Relaxed structures: Fm-3m BaO(100) on P4/nmm PrSF(001)

5 cells of BaO(100) on 5 of PrSF(001), with [03-1] along [120]; the film is strained by +1.8% and +1.8% in the plane and −0.9% along its normal. The learned potential PET-MAD placed the film on the substrate, for up to three pairs of terminations. DFT then relaxed up to 6 Å on each side of the interface, with the rest of the substrate held and the rest of the film rigid, and the same atoms of each slab alone.

The interface (35 Ba, 30 F, 35 O, 30 Pr and 30 S atoms), relaxed in r2SCAN+rVV10:
160
Lattice="3.9719 7.9439 0 -7.9439 3.9719 0 0 0 51.84" pbc="T T F"
S -5.953 3.972 6.518
S -1.981 3.972 6.518
S -5.953 7.944 6.518
S -1.981 7.944 6.518
S 1.99 7.944 6.518
Pr 0.005 1.981 7.448
Pr -3.967 5.952 7.448
Pr 0.005 5.952 7.448
Pr -3.967 9.924 7.448
Pr 0.005 9.924 7.448
F -1.983 1.982 9.091
F -3.966 3.967 9.093
F 0.006 3.968 9.093
F -5.955 5.954 9.091
F -1.983 5.954 9.091
F 1.989 5.954 9.091
F -3.966 7.939 9.093
F 0.006 7.939 9.093
F -1.983 9.926 9.091
F -3.966 11.911 9.093
Pr -5.957 3.97 10.719
Pr -1.985 3.97 10.719
Pr -5.957 7.942 10.719
Pr -1.985 7.942 10.719
Pr 1.987 7.942 10.719
S -3.972 1.986 11.587
S 0 1.986 11.587
S -3.972 5.958 11.587
S 0 5.958 11.587
S -3.972 9.93 11.587
S -5.958 3.972 13.661
S -1.986 3.972 13.661
S 1.986 3.972 13.661
S -1.986 7.944 13.661
S 1.986 7.944 13.661
Pr -3.972 1.986 14.507
Pr 0 1.986 14.507
Pr -3.972 5.958 14.507
Pr 0 5.958 14.507
Pr -3.972 9.93 14.507
F 0 0 16.088
F -1.986 1.986 16.088
F -3.972 3.972 16.088
F 0 3.972 16.088
F -5.958 5.958 16.088
F -1.986 5.958 16.088
F 1.986 5.958 16.088
F -3.972 7.944 16.088
F 0 7.944 16.088
F -1.986 9.93 16.088
Pr -5.958 3.972 17.67
Pr -1.986 3.972 17.67
Pr 1.986 3.972 17.67
Pr -1.986 7.944 17.67
Pr 1.986 7.944 17.67
S -3.972 1.986 18.516
S 0 1.986 18.516
S -3.972 5.958 18.516
S 0 5.958 18.516
S -3.972 9.93 18.516
S -5.958 3.972 20.589
S -1.986 3.972 20.589
S 1.986 3.972 20.589
S -1.986 7.944 20.589
S 1.986 7.944 20.589
Pr -3.967 1.989 21.426
Pr 0 1.986 21.436
Pr -3.976 5.955 21.425
Pr 0.003 5.954 21.425
Pr -3.974 9.935 21.426
F -1.985 1.985 23.038
F -7.942 3.972 23.038
F -3.971 3.972 23.044
F 0.001 3.972 23.038
F -5.957 5.958 23.038
F -1.99 5.954 23.033
F 1.987 5.958 23.043
F -3.974 7.949 23.032
F 0.005 7.938 23.033
F -1.979 9.933 23.032
Pr -5.957 3.968 24.617
Pr -1.984 3.975 24.616
Pr -5.953 7.943 24.613
Pr -1.984 7.944 24.558
Pr 1.984 7.945 24.62
S 0.001 1.987 25.583
S -0.013 5.949 25.565
S -3.978 5.973 25.564
S -3.954 9.938 25.562
S 0.01 9.914 25.564
Ba -2.747 2.342 28.88
Ba 0.413 4.731 28.883
Ba -5.133 5.554 28.886
Ba -1.959 7.904 28.872
Ba -4.317 11.088 28.883
O -5.564 2.844 29.023
O -2.278 5.139 29.024
O 0.902 7.613 29.019
O -4.746 8.299 29.028
O 0.056 2.01 29.124
O -1.945 7.922 31.457
Ba 0.033 1.959 31.613
O -2.761 2.363 31.558
Ba -5.522 2.765 31.583
O 0.436 4.767 31.56
Ba -2.349 5.132 31.587
O -5.106 5.542 31.564
Ba 0.837 7.521 31.582
Ba -4.74 8.32 31.588
O -4.33 11.084 31.562
O 0.04 1.969 34.331
Ba -2.74 2.366 34.331
O -5.52 2.763 34.331
Ba 0.438 4.749 34.331
O -2.343 5.147 34.331
Ba -5.123 5.544 34.331
O 0.835 7.53 34.331
Ba -1.946 7.927 34.331
O -4.726 8.324 34.331
Ba -4.329 11.105 34.331
Ba 0.04 1.969 37.063
O -2.74 2.366 37.063
Ba -5.52 2.763 37.063
O 0.438 4.749 37.063
Ba -2.343 5.147 37.063
O -5.123 5.544 37.063
Ba 0.835 7.53 37.063
O -1.946 7.927 37.063
Ba -4.726 8.324 37.063
O -4.329 11.105 37.063
O 0.04 1.969 39.796
Ba -2.74 2.366 39.796
O -5.52 2.763 39.796
Ba 0.438 4.749 39.796
O -2.343 5.147 39.796
Ba -5.123 5.544 39.796
O 0.835 7.53 39.796
Ba -1.946 7.927 39.796
O -4.726 8.324 39.796
Ba -4.329 11.105 39.796
Ba 0.043 1.972 42.544
Ba -5.517 2.766 42.544
Ba -2.34 5.149 42.544
Ba 0.838 7.533 42.544
Ba -4.723 8.327 42.544
O -2.755 2.363 42.601
O 0.422 4.746 42.601
O -5.138 5.541 42.601
O -1.961 7.924 42.601
O -4.344 11.102 42.601
O 0.034 1.951 45.111
O -2.349 5.129 45.111
O 0.829 7.512 45.111
O -4.732 8.306 45.111
O -1.555 10.689 45.111
Ba -2.742 2.362 45.233
Ba 0.435 4.746 45.233
Ba -5.125 5.54 45.233
Ba -1.948 7.923 45.233
Ba -4.331 11.101 45.233

The strained slab of Fm-3m BaO(100) alone (35 Ba and 35 O atoms), relaxed in r2SCAN+rVV10:
70
Lattice="3.9719 7.9439 0 -7.9439 3.9719 0 0 0 30.24" pbc="T T F"
Ba -2.74 2.36 6.961
Ba 0.448 4.738 6.961
Ba -5.119 5.528 6.961
Ba -1.944 7.916 6.961
Ba -4.332 11.097 6.962
O 0.046 2.004 7.084
O -5.509 2.795 7.083
O -2.349 5.182 7.083
O 0.839 7.561 7.083
O -4.727 8.366 7.083
Ba 0.047 1.977 9.648
O -2.728 2.379 9.575
Ba -5.515 2.772 9.648
O 0.45 4.761 9.575
Ba -2.333 5.153 9.647
O -5.112 5.554 9.575
Ba 0.842 7.539 9.648
O -1.934 7.938 9.574
Ba -4.719 8.33 9.648
O -4.318 11.117 9.575
O 0.06 1.991 12.395
Ba -2.721 2.388 12.395
O -5.501 2.786 12.395
Ba 0.457 4.772 12.395
O -2.323 5.169 12.395
Ba -5.104 5.566 12.395
O 0.854 7.552 12.395
Ba -1.926 7.949 12.395
O -4.706 8.346 12.395
Ba -4.309 11.127 12.395
Ba 0.06 1.991 15.128
O -2.721 2.388 15.128
Ba -5.501 2.786 15.128
O 0.457 4.772 15.128
Ba -2.323 5.169 15.128
O -5.104 5.566 15.128
Ba 0.854 7.552 15.128
O -1.926 7.949 15.128
Ba -4.706 8.346 15.128
O -4.309 11.127 15.128
O 0.06 1.991 17.86
Ba -2.721 2.388 17.86
O -5.501 2.786 17.86
Ba 0.457 4.772 17.86
O -2.323 5.169 17.86
Ba -5.104 5.566 17.86
O 0.854 7.552 17.86
Ba -1.926 7.949 17.86
O -4.706 8.346 17.86
Ba -4.309 11.127 17.86
Ba 0.063 1.994 20.609
Ba -5.498 2.788 20.609
Ba -2.32 5.172 20.609
Ba 0.857 7.555 20.609
Ba -4.704 8.349 20.609
O -2.736 2.385 20.665
O 0.442 4.769 20.665
O -5.119 5.563 20.665
O -1.941 7.946 20.665
O -4.325 11.124 20.665
O 0.054 1.973 23.175
O -5.507 2.768 23.175
O -2.329 5.151 23.175
O 0.848 7.534 23.175
O -4.713 8.328 23.175
Ba -2.723 2.385 23.297
Ba 0.455 4.768 23.297
Ba -5.106 5.562 23.297
Ba -1.928 7.945 23.297
Ba -4.311 11.123 23.297
